Relaxed point defects in KPrTiO4 (P-421m)

Each is one defect in a periodic cell, named by the atoms that it adds and removes. Nearby atoms may have rearranged, and its site needn't be the most stable one. Unless it was free, the lattice is the bulk crystal's, which may come from another functional.

Ti in place of one O atom (K16O63Pr16Ti17, charge +5, atomic moments summing to 0.8 μB), loosely relaxed in r2SCAN:
112
Lattice="10.8129 0 0 0 10.8129 0 0 0 13.4403" pbc="T T T"
K 2.464 0.241 0.096
K 9.471 1.359 1.148
K 1.349 4.043 1.145
K 4.008 6.767 1.233
K 6.753 9.511 1.233
K 6.774 4.139 1.258
K 9.381 6.743 1.258
O 6.794 1.423 1.519
O 1.283 6.721 1.518
O 6.684 6.835 1.514
O 4.029 9.489 1.473
K 4.224 1.533 1.646
O 9.504 4.015 1.554
O 4.045 4.09 1.552
K 1.17 9.293 1.645
O 9.427 9.474 1.551
O 1.199 1.502 1.674
Ti 6.715 6.802 3.249
Ti 4.044 9.473 3.234
Ti 6.787 1.389 3.269
Ti 4.04 4.111 3.3
Ti 9.448 4.069 3.293
Ti 1.316 6.73 3.268
Ti 9.406 9.478 3.299
Ti 1.303 1.4 3.407
O 2.698 0.006 3.621
O 8.081 5.437 3.602
O 5.398 0.031 3.673
O 8.088 0.03 3.685
O 8.107 2.717 3.746
O 2.674 5.43 3.684
O 10.801 5.41 3.746
O 5.378 5.452 3.72
O 2.675 8.118 3.674
O 5.374 8.143 3.744
O 8.066 8.14 3.722
O 10.771 0.001 3.764
O 2.703 2.745 3.764
O 5.405 2.733 3.756
O 10.784 8.112 3.754
O 10.775 2.741 3.918
Pr 4.075 1.333 5.268
Pr 9.366 1.334 5.302
Pr 6.763 4.138 5.269
Pr 1.368 4.153 5.303
Pr 4.023 6.771 5.301
Pr 9.382 6.752 5.269
Pr 1.368 9.443 5.267
Pr 6.742 9.497 5.3
O 1.467 1.235 5.653
O 6.836 1.271 5.833
O 3.947 4.195 5.827
O 9.268 4.246 5.793
O 1.434 6.682 5.833
O 6.811 6.711 5.834
O 3.98 9.536 5.799
O 9.323 9.57 5.828
O 4.234 1.534 7.672
O 6.677 3.978 7.68
O 4.133 6.841 7.71
O 9.539 6.839 7.68
O 1.171 9.281 7.672
O 6.677 9.385 7.71
Pr 1.352 1.346 7.832
O 9.597 1.685 7.839
O 1.012 3.919 7.839
Pr 9.304 4.212 8.038
Pr 6.663 1.428 8.097
Pr 4.198 4.075 8.078
Pr 1.274 6.848 8.097
Pr 6.702 6.812 8.147
Pr 4.17 9.349 8.081
Pr 9.444 9.318 8.081
O 2.717 10.797 9.336
O 0.123 0.194 9.497
O 2.502 2.577 9.494
O 8.146 0.017 9.683
O 2.686 5.367 9.683
O 8.052 5.463 9.748
O 5.394 0.018 9.789
Ti 9.377 1.33 9.819
O 8.178 2.769 9.835
Ti 1.37 4.136 9.819
O 10.744 5.335 9.836
O 5.386 5.41 9.767
O 2.686 8.121 9.786
O 8.106 8.128 9.765
Ti 4.015 1.336 9.911
O 5.359 2.716 9.883
O 5.409 8.107 9.89
O 10.801 8.154 9.883
Ti 1.368 9.498 9.912
Ti 6.737 4.104 10.236
Ti 4.067 6.756 10.169
Ti 9.412 6.778 10.236
Ti 6.759 9.449 10.168
Ti 1.211 1.486 11.078
O 10.147 1.478 11.536
O 1.217 3.364 11.533
O 3.364 1.382 11.593
O 1.325 10.146 11.595
O 3.958 6.688 11.903
O 6.829 9.557 11.903
O 6.745 4.092 11.967
O 9.424 6.769 11.967
K 4.171 9.346 12.035
K 6.664 1.402 12.197
K 3.977 3.986 12.212
K 9.477 4.037 12.236
K 1.3 6.853 12.197
K 9.531 9.538 12.212
K 6.718 6.8 12.28

Ti in place of one K atom (K15O64Pr16Ti17, charge +3), loosely relaxed in r2SCAN:
112
Lattice="10.8129 0 0 0 10.8129 0 0 0 13.4403" pbc="T T T"
K 6.795 9.497 1.133
K 3.992 1.371 1.214
K 9.521 1.404 1.223
K 6.745 4.087 1.244
K 4.003 6.71 1.212
K 9.491 6.694 1.22
K 1.386 9.433 1.248
O 6.729 6.797 1.445
O 4.095 9.43 1.448
O 6.731 1.405 1.46
O 9.519 9.431 1.465
O 1.361 2.094 1.73
O 3.365 4.021 1.659
O 10.241 4.056 1.737
O 1.327 6.08 1.652
Ti 1.568 4.303 2.057
Ti 6.776 1.341 3.198
Ti 6.755 6.787 3.182
Ti 4.089 9.456 3.186
Ti 9.456 9.478 3.204
Ti 1.359 1.406 3.399
Ti 9.522 4.052 3.408
O 5.31 5.419 3.507
O 8.098 5.384 3.497
O 2.723 8.012 3.515
O 2.689 10.794 3.505
O 0.002 0.026 3.578
O 5.385 2.701 3.642
O 8.141 2.701 3.571
Ti 4.075 4.016 3.565
Ti 1.322 6.785 3.605
O 8.101 8.113 3.624
O 5.417 10.8 3.624
O 8.106 10.806 3.555
O 2.451 5.153 3.667
O 0.001 8.085 3.657
O 5.421 8.118 3.707
O 0.015 2.709 3.991
O 2.714 2.657 3.966
O 10.779 5.406 3.963
Pr 4.096 1.192 5.315
Pr 9.379 1.261 5.311
Pr 6.818 4.069 5.297
Pr 4.13 6.814 5.329
Pr 9.302 6.785 5.314
Pr 1.368 9.535 5.306
Pr 6.797 9.502 5.256
Pr 1.313 3.999 5.482
O 4.088 4.243 5.62
O 1.549 6.792 5.621
O 6.822 1.281 5.709
O 6.804 6.626 5.72
O 3.928 9.503 5.723
O 9.384 9.52 5.713
O 1.423 1.151 5.775
O 9.26 4.12 5.76
O 4.165 1.439 7.598
O 9.511 1.406 7.613
O 6.67 3.946 7.599
O 4.177 6.873 7.608
O 9.546 6.863 7.595
O 1.245 9.368 7.604
O 6.668 9.366 7.575
O 1.264 3.969 7.712
Pr 6.729 1.373 8.123
Pr 4.141 4.014 8.14
Pr 1.308 6.836 8.143
Pr 6.722 6.786 8.14
Pr 4.093 9.425 8.139
Pr 9.488 9.433 8.124
Pr 1.307 1.313 8.166
Pr 9.428 4.013 8.16
O 2.713 5.415 9.594
O 2.717 2.691 9.682
O 8.096 2.698 9.748
O 5.407 5.392 9.723
O 8.095 5.401 9.673
O 10.802 5.419 9.684
O 2.692 8.107 9.72
O 8.111 8.104 9.705
O 2.701 10.794 9.672
O 5.404 10.811 9.706
O 8.109 10.811 9.658
O 10.809 10.796 9.75
O 5.408 2.706 9.8
O 10.796 2.686 9.775
O 0.005 8.107 9.801
O 5.403 8.103 9.784
Ti 1.358 4.06 10.083
Ti 6.769 9.47 10.14
Ti 4.044 1.34 10.158
Ti 9.45 1.338 10.181
Ti 6.766 4.055 10.213
Ti 4.041 6.741 10.152
Ti 9.451 6.744 10.161
Ti 1.355 9.466 10.211
O 1.398 4.098 11.824
O 4.009 1.323 11.903
O 9.438 1.326 11.927
O 4.002 6.703 11.897
O 9.435 6.71 11.907
O 6.792 9.492 11.878
O 6.788 4.086 11.961
O 1.385 9.488 11.959
K 6.734 1.357 12.167
K 4.012 4.021 12.239
K 1.322 6.716 12.235
K 6.732 6.795 12.151
K 4.094 9.434 12.151
K 9.47 9.436 12.17
K 1.33 1.456 12.278
K 9.571 4.029 12.274

Ti in place of one K atom (K15O64Pr16Ti17, charge +2, atomic moments summing to 0.9 μB), loosely relaxed in r2SCAN:
112
Lattice="10.8129 0 0 0 10.8129 0 0 0 13.4403" pbc="T T T"
K 3.994 1.332 1.218
K 9.515 1.402 1.243
K 3.996 6.698 1.224
K 9.447 6.697 1.22
K 6.794 9.492 1.154
K 6.741 4.08 1.258
K 1.383 9.43 1.258
O 6.731 1.402 1.469
O 6.709 6.789 1.459
O 4.091 9.409 1.46
O 9.518 9.433 1.47
O 3.512 3.97 1.646
O 1.362 2.092 1.74
O 10.212 4.06 1.743
O 1.269 6.206 1.65
Ti 1.513 4.214 1.937
Ti 6.771 1.345 3.213
Ti 6.747 6.772 3.203
Ti 4.073 9.447 3.203
Ti 9.458 9.472 3.214
Ti 1.356 1.423 3.439
Ti 4.056 4.009 3.438
Ti 9.537 4.055 3.443
Ti 1.309 6.755 3.446
O 2.686 0.001 3.497
O 8.114 5.385 3.497
O 0.002 0.035 3.586
O 8.148 2.701 3.581
O 2.527 5.226 3.611
O 5.343 5.402 3.556
O 2.702 8.042 3.554
O 8.093 8.115 3.623
O 5.415 10.793 3.625
O 8.102 10.801 3.571
O 5.399 2.691 3.677
O 5.403 8.103 3.715
O 10.805 8.098 3.68
O 2.73 2.67 3.977
O 10.781 5.431 3.985
O 0.007 2.706 4.062
Pr 4.091 1.208 5.319
Pr 9.367 1.258 5.323
Pr 6.79 4.082 5.294
Pr 4.073 6.773 5.316
Pr 9.316 6.794 5.32
Pr 1.388 9.49 5.294
Pr 6.781 9.479 5.261
Pr 1.395 4.09 5.445
O 6.821 1.256 5.732
O 4.051 4.259 5.695
O 6.825 6.638 5.729
O 1.563 6.749 5.692
O 3.941 9.527 5.729
O 9.37 9.521 5.732
O 1.46 1.112 5.763
O 9.22 4.156 5.76
O 4.179 1.436 7.612
O 9.524 1.408 7.623
O 6.655 3.945 7.607
O 4.193 6.887 7.613
O 9.553 6.873 7.612
O 1.237 9.358 7.606
O 6.657 9.363 7.591
O 1.245 3.952 7.69
Pr 1.31 1.329 8.134
Pr 6.732 1.378 8.124
Pr 4.14 4.011 8.118
Pr 9.44 4.009 8.133
Pr 1.312 6.84 8.117
Pr 6.719 6.795 8.127
Pr 4.094 9.418 8.126
Pr 9.488 9.43 8.124
O 2.714 5.415 9.58
O 2.716 2.69 9.674
O 8.101 2.702 9.74
O 5.409 5.396 9.726
O 8.098 5.4 9.657
O 10.802 5.417 9.675
O 2.695 8.109 9.723
O 8.109 8.105 9.71
O 0.001 10.801 9.741
O 2.7 10.797 9.656
O 5.404 10.81 9.711
O 8.111 10.812 9.66
O 5.412 2.704 9.813
O 10.8 2.688 9.771
O 0.003 8.112 9.812
O 5.402 8.103 9.8
Ti 4.041 1.341 10.149
Ti 1.361 4.061 10.071
Ti 4.037 6.739 10.15
Ti 6.768 9.468 10.141
Ti 9.456 1.344 10.169
Ti 6.768 4.058 10.201
Ti 9.453 6.742 10.151
Ti 1.358 9.467 10.2
O 1.396 4.096 11.813
O 4.003 1.316 11.898
O 9.442 1.328 11.92
O 3.995 6.697 11.896
O 9.429 6.703 11.899
O 6.795 9.496 11.884
O 6.801 4.09 11.952
O 1.389 9.5 11.951
K 6.733 1.363 12.165
K 4.01 4.016 12.248
K 1.316 6.712 12.248
K 6.725 6.795 12.153
K 4.094 9.426 12.152
K 9.474 9.433 12.167
K 1.333 1.459 12.259
K 9.574 4.03 12.258

Ti in place of one Pr atom (K16O64Pr15Ti17, charge +1), loosely relaxed in r2SCAN:
112
Lattice="10.8129 0 0 0 10.8129 0 0 0 13.4403" pbc="T T T"
K 4.013 1.335 1.224
K 9.445 1.338 1.238
K 1.367 4.069 1.2
K 4.015 6.721 1.218
K 9.443 6.719 1.223
K 6.795 9.498 1.188
K 6.764 4.085 1.263
K 1.382 9.469 1.26
O 6.719 1.391 1.496
O 6.723 6.814 1.469
O 4.11 9.429 1.469
O 9.5 9.425 1.494
O 1.308 6.68 1.65
O 1.311 1.467 1.672
O 3.976 4.012 1.65
O 9.577 4.016 1.672
Ti 6.74 1.334 3.244
Ti 6.739 6.792 3.217
Ti 4.087 9.443 3.217
Ti 9.443 9.443 3.242
Ti 1.346 1.309 3.419
Ti 4.085 4.05 3.401
Ti 9.419 4.051 3.419
Ti 1.347 6.788 3.401
O 2.734 0.007 3.575
O 5.377 5.446 3.598
O 8.117 5.439 3.575
O 2.741 8.08 3.598
O 8.093 10.796 3.597
O 10.779 0.011 3.688
O 5.37 2.662 3.726
O 8.121 2.671 3.69
O 5.412 8.117 3.729
O 8.093 8.117 3.668
O 10.77 8.073 3.724
O 5.413 10.796 3.668
O 2.595 5.298 3.933
O 2.61 2.789 4.011
O 0.086 5.313 4.008
O 0.076 2.779 4.069
Ti 1.343 4.047 4.894
Pr 4.045 1.252 5.343
Pr 9.373 1.265 5.339
Pr 6.735 4.106 5.324
Pr 9.361 6.75 5.344
Pr 4.047 6.752 5.343
Pr 1.402 9.438 5.324
Pr 6.772 9.471 5.312
O 1.501 0.985 5.779
O 6.828 1.221 5.786
O 4.346 4.224 5.781
O 9.097 4.209 5.779
O 6.82 6.72 5.79
O 1.516 7.05 5.781
O 4.018 9.526 5.79
O 9.335 9.533 5.786
O 1.298 3.997 6.677
O 4.179 1.398 7.647
O 9.504 1.392 7.639
O 9.51 6.878 7.648
O 6.731 3.941 7.686
O 4.176 6.876 7.666
O 1.232 9.435 7.686
O 6.683 9.391 7.673
Pr 1.326 1.256 8.048
Pr 9.364 4.028 8.047
Pr 6.743 1.36 8.135
Pr 4.172 4.033 8.064
Pr 6.742 6.825 8.135
Pr 1.332 6.877 8.064
Pr 4.118 9.442 8.136
Pr 9.467 9.442 8.134
O 2.677 5.378 9.522
O 0.036 2.737 9.608
O 2.663 2.726 9.558
O 0.024 5.364 9.558
O 0.006 0.009 9.74
O 2.703 0.003 9.655
O 8.123 0.013 9.702
O 8.12 2.71 9.74
O 5.411 5.407 9.704
O 8.113 5.407 9.656
O 2.704 8.113 9.704
O 5.405 0.013 9.76
O 5.402 2.711 9.792
O 0.009 8.104 9.792
O 5.407 8.11 9.829
O 8.123 8.108 9.76
Ti 4.03 1.37 10.105
Ti 9.48 1.37 10.118
Ti 1.362 4.064 10.142
Ti 6.767 4.063 10.144
Ti 4.033 6.736 10.099
Ti 9.48 6.733 10.107
Ti 1.36 9.469 10.144
Ti 6.773 9.476 10.166
O 3.97 1.371 11.858
O 9.487 1.376 11.87
O 1.375 4.078 11.882
O 6.787 4.096 11.9
O 3.977 6.679 11.851
O 9.483 6.673 11.859
O 1.393 9.491 11.899
O 6.802 9.506 11.913
K 6.74 6.792 12.146
K 4.088 9.443 12.146
K 1.33 1.35 12.244
K 6.738 1.382 12.153
K 4.095 4.03 12.228
K 9.458 4.03 12.244
K 1.33 6.8 12.229
K 9.49 9.443 12.153

Ti in place of one Pr atom (K16O64Pr15Ti17, charge +2, atomic moments summing to 0.9 μB), loosely relaxed in r2SCAN:
112
Lattice="10.8129 0 0 0 10.8129 0 0 0 13.4403" pbc="T T T"
K 4.021 1.337 1.214
K 9.445 1.339 1.223
K 1.36 4.063 1.172
K 4.021 6.727 1.21
K 9.444 6.727 1.212
K 6.79 9.493 1.182
K 6.76 4.083 1.251
K 1.38 9.465 1.25
O 6.724 1.389 1.492
O 6.727 6.805 1.471
O 4.101 9.434 1.472
O 9.498 9.431 1.49
O 1.314 6.667 1.649
O 1.317 1.465 1.66
O 3.963 4.019 1.651
O 9.575 4.023 1.662
Ti 6.745 1.334 3.236
Ti 6.744 6.792 3.215
Ti 4.087 9.448 3.216
Ti 9.443 9.448 3.234
Ti 1.346 1.308 3.4
Ti 4.088 4.05 3.394
Ti 9.417 4.051 3.401
Ti 1.346 6.79 3.392
O 2.733 0.013 3.591
O 5.373 5.446 3.608
O 8.123 5.438 3.591
O 2.742 8.074 3.608
O 8.097 10.801 3.597
O 10.785 0.012 3.684
O 5.373 2.668 3.714
O 8.121 2.677 3.685
O 5.417 8.12 3.722
O 8.095 8.119 3.662
O 10.776 8.075 3.713
O 5.415 10.798 3.663
O 2.611 2.786 4.025
O 0.083 5.313 4.024
O 2.597 5.3 3.969
O 0.075 2.778 4.058
Ti 1.339 4.042 4.877
Pr 4.078 1.26 5.337
Pr 9.37 1.265 5.334
Pr 6.739 4.102 5.316
Pr 4.078 6.78 5.34
Pr 9.366 6.78 5.338
Pr 1.4 9.442 5.313
Pr 6.782 9.48 5.307
O 1.463 0.984 5.784
O 6.815 1.229 5.783
O 4.367 4.192 5.783
O 9.094 4.172 5.783
O 6.811 6.719 5.783
O 1.482 7.068 5.784
O 4.018 9.515 5.783
O 9.344 9.519 5.782
O 1.316 4.014 6.668
O 4.166 1.392 7.645
O 9.499 1.386 7.639
O 9.506 6.863 7.646
O 6.738 3.964 7.672
O 4.164 6.862 7.659
O 1.253 9.442 7.67
O 6.687 9.396 7.668
Pr 1.328 1.267 8.08
Pr 6.744 1.349 8.131
Pr 4.163 4.032 8.087
Pr 9.372 4.029 8.075
Pr 6.74 6.825 8.137
Pr 1.331 6.865 8.094
Pr 4.117 9.438 8.137
Pr 9.453 9.441 8.131
O 2.676 5.376 9.534
O 0.034 2.738 9.61
O 2.665 2.728 9.568
O 0.024 5.365 9.568
O 0.008 0.005 9.732
O 2.701 0.001 9.663
O 8.121 0.012 9.705
O 8.117 2.712 9.733
O 5.409 5.403 9.705
O 8.112 5.404 9.664
O 2.7 8.111 9.706
O 5.405 0.012 9.758
O 5.403 2.713 9.775
O 0.01 8.106 9.776
O 5.405 8.107 9.822
O 8.122 8.108 9.758
Ti 4.035 1.364 10.112
Ti 9.474 1.365 10.118
Ti 4.037 6.739 10.109
Ti 9.474 6.738 10.113
Ti 1.361 4.062 10.155
Ti 6.764 4.064 10.155
Ti 1.361 9.467 10.156
Ti 6.77 9.473 10.168
O 3.98 1.373 11.86
O 9.486 1.375 11.867
O 1.373 4.076 11.891
O 6.781 4.091 11.905
O 3.981 6.683 11.856
O 9.485 6.683 11.86
O 1.387 9.485 11.906
O 6.797 9.501 11.911
K 1.333 1.347 12.249
K 6.741 1.376 12.163
K 4.092 4.032 12.24
K 1.332 6.795 12.24
K 6.741 6.792 12.156
K 4.087 9.445 12.156
K 9.483 9.446 12.162
K 9.454 4.034 12.25
